Relaxed structures: Al0.25Ga0.75As/In0.0625Ga0.9375As0.625Sb0.375 on GaAs(001)

Each layer is strained to the substrate's lattice, and an alloy is one quasirandom cell.

A superlattice of the two layers (Al7As37Ga39In2Sb11), relaxed in r2SCAN:
96
Lattice="7.9917 0 0 0 7.9917 0 0 0 35.0509" pbc="T T T"
Ga 4.033 0.064 0.714
Al 7.972 0.006 0.811
Ga 4.032 3.927 0.77
Ga 7.963 3.992 0.785
As 2.028 0.013 2.141
As 5.978 0.014 2.198
As 2.006 3.982 2.151
As 5.993 3.981 2.212
Al 2.02 5.994 3.543
Al 2.001 1.997 3.57
Ga 5.993 1.996 3.619
Ga 5.98 5.995 3.589
As 0.013 1.995 4.988
As 3.985 2 4.995
As 0.014 5.996 4.954
As 3.988 5.993 4.988
Ga 0.002 4.004 6.378
Ga 3.997 3.999 6.397
Ga 0.002 7.983 6.379
Ga 3.996 7.99 6.394
As 1.993 0 7.789
As 1.995 3.998 7.793
As 6 3.998 7.794
As 6.001 7.99 7.789
Al 1.993 1.997 9.188
Ga 6 1.996 9.199
Ga 1.993 5.996 9.188
Ga 6 5.996 9.199
As 0.009 1.993 10.605
As 3.989 1.988 10.588
As 0.006 5.999 10.607
As 3.99 6.003 10.585
Al 0.013 0.001 12.018
Ga 0.008 3.996 12.003
Ga 3.988 4 11.968
Ga 3.99 7.987 12.01
As 2.021 4 13.409
As 5.973 4.001 13.363
As 5.995 7.985 13.399
As 2 7.987 13.451
Al 2.022 2.016 14.831
Ga 5.967 2.013 14.766
Al 2.012 5.975 14.848
Ga 5.986 5.977 14.788
As 7.959 2.088 16.14
As 4.029 2 16.244
As 7.964 5.901 16.196
As 4.032 5.992 16.247
In 7.897 0.027 17.679
Ga 4.076 3.997 17.659
Ga 7.887 3.962 17.67
Ga 4.071 7.991 17.659
Sb 1.995 3.963 19.188
As 5.971 3.974 19.181
Sb 2.087 0.022 19.285
As 5.881 0.02 19.269
Ga 5.965 5.973 20.598
Ga 5.91 2.014 20.685
Ga 1.991 5.96 20.779
Ga 2.106 2.022 20.878
As 4.053 2.014 22.283
Sb 7.959 2.004 22.299
Sb 4.027 5.979 22.299
Sb 7.933 5.994 22.295
Ga 4.011 0.104 23.79
Ga 4.015 3.893 23.799
Ga 7.979 0.005 23.917
Ga 7.975 3.998 23.923
As 2.049 3.966 25.249
As 2.038 0.036 25.265
As 5.954 0.035 25.269
As 5.943 3.968 25.261
Ga 2.121 5.987 26.633
Ga 5.887 5.991 26.607
Ga 2.024 2.013 26.729
Ga 5.971 2.01 26.699
As 7.968 2.081 28.066
Sb 7.98 5.924 28.097
As 4.022 1.994 28.159
As 4.027 5.998 28.153
Ga 4.053 0 29.579
Ga 4.059 3.995 29.563
In 7.902 0.119 29.708
Ga 7.891 3.884 29.671
As 5.936 3.949 31.119
As 5.842 0.03 31.226
Sb 2.018 3.94 31.15
Sb 2.115 0.037 31.269
Ga 5.957 5.96 32.523
Ga 5.869 2.017 32.656
Ga 1.991 5.949 32.729
Ga 2.154 2.03 32.873
Sb 7.953 1.996 34.216
Sb 4.035 5.96 34.248
Sb 7.917 5.998 34.218
As 4.07 2.023 34.321
